Relaxed structures: CdSe/MgSe on Zn0.375Cd0.625Se(001)

Each layer is strained to the substrate's lattice, and an alloy is one quasirandom cell.

A superlattice of the two layers (Cd6Mg6Se12), relaxed in r2SCAN:
24
Lattice="4.2002 0 0 0 4.2002 0 0 0 36.8678" pbc="T T T"
Cd 0 0 0.797
Se 2.1 0 2.395
Cd 2.1 2.1 3.991
Se 0 2.1 5.588
Cd 0 0 7.185
Se 2.1 0 8.783
Cd 2.1 2.1 10.381
Se 0 2.1 11.98
Cd 0 0 13.579
Se 2.1 0 15.177
Cd 2.1 2.1 16.777
Se 0 2.1 18.384
Mg 0 0 19.847
Se 2.1 0 21.324
Mg 2.1 2.1 22.801
Se 0 2.1 24.278
Mg 0 0 25.753
Se 2.1 0 27.229
Mg 2.1 2.1 28.704
Se 0 2.1 30.178
Mg 0 0 31.652
Se 2.1 0 33.126
Mg 2.1 2.1 34.599
Se 0 2.1 36.058
